Relaxed structures: Fm-3m SnF3(100) on Fd-3m Si(100)

2 cells of SnF3(100) on 5 of Si(100), with [010] along [01-3]; the film is strained by −1.1% and −1.1% in the plane and +0.3% along its normal. The learned potential PET-MAD placed the film on the substrate, for up to three pairs of terminations. DFT then relaxed up to 6 Å on each side of the interface, with the rest of the substrate held and the rest of the film rigid, and the same atoms of each slab alone.

The strained slab of Fm-3m SnF3(100) alone (60 F and 20 Sn atoms), relaxed in r2SCAN+rVV10:
80
Lattice="3.8403 7.6806 0 -7.6806 3.8403 0 0 0 33.6" pbc="T T F"
F -5.812 7.218 6.985
F 3.286 7.526 6.984
F -3.186 5.798 7.257
F 0.57 8.798 7.351
Sn -0.011 4.228 8.219
Sn -2.552 10.325 8.216
F 1.216 6.163 8.301
F -5.626 4.795 8.387
Sn -4.571 6.503 8.36
Sn 1.976 8.02 8.38
F -3.721 8.295 8.572
F -0.914 2.07 8.683
F 1.579 3.416 9.463
F 3.486 7.171 9.458
F -3.733 5.96 10.062
F 1.046 8.274 10.101
F -0.401 4.681 10.358
F -1.942 10.244 10.351
F -1.388 2.983 12.349
F 1.386 3.372 12.339
F -7.54 3.835 12.35
F -4.765 4.224 12.347
Sn -0.195 4.565 12.345
F -1.779 5.755 12.35
F 0.995 6.144 12.347
Sn -4.038 6.485 12.346
Sn 1.722 8.405 12.346
F -3.308 8.744 12.349
F -0.534 9.133 12.339
Sn -2.115 10.325 12.345
F -0.193 4.569 14.331
F -2.113 10.329 14.331
F -4.041 6.489 14.713
F 1.719 8.409 14.713
F -3.7 1.915 16.704
F -0.925 2.303 16.701
Sn -0.198 4.565 16.7
F -5.228 4.903 16.703
F -2.454 5.293 16.693
Sn -4.035 6.485 16.699
F 0.533 6.824 16.703
F 3.306 7.213 16.693
F -5.62 7.675 16.704
F -2.845 8.064 16.701
Sn 1.725 8.405 16.699
Sn -2.118 10.325 16.7
F -4.033 6.489 18.685
F 1.728 8.409 18.685
F -0.201 4.569 19.068
F -2.121 10.33 19.068
F 1.386 3.372 21.047
F -0.534 9.133 21.047
F -1.388 2.983 21.057
F -7.54 3.835 21.058
F -4.765 4.224 21.056
Sn -0.195 4.565 21.053
F -1.779 5.755 21.058
F 0.995 6.144 21.056
Sn -4.038 6.485 21.055
Sn 1.722 8.405 21.055
F -3.308 8.744 21.057
Sn -2.115 10.325 21.053
F -2.531 1.618 23.12
F -0.211 4.563 23.082
F -4.451 7.378 23.12
F -2.131 10.323 23.082
F -2.467 5.989 24.422
F 3.294 7.909 24.422
F -5.131 5.096 24.494
F 0.629 7.016 24.494
Sn -4.218 6.825 25.008
Sn 1.542 8.745 25.008
F -1.38 2.834 25.238
Sn -6.191 3.096 25.204
Sn -0.431 5.016 25.204
F -3.301 8.594 25.238
F 1.678 3.845 25.315
F -0.242 9.605 25.315
F -3.94 6.227 26.802
F 1.821 8.148 26.802
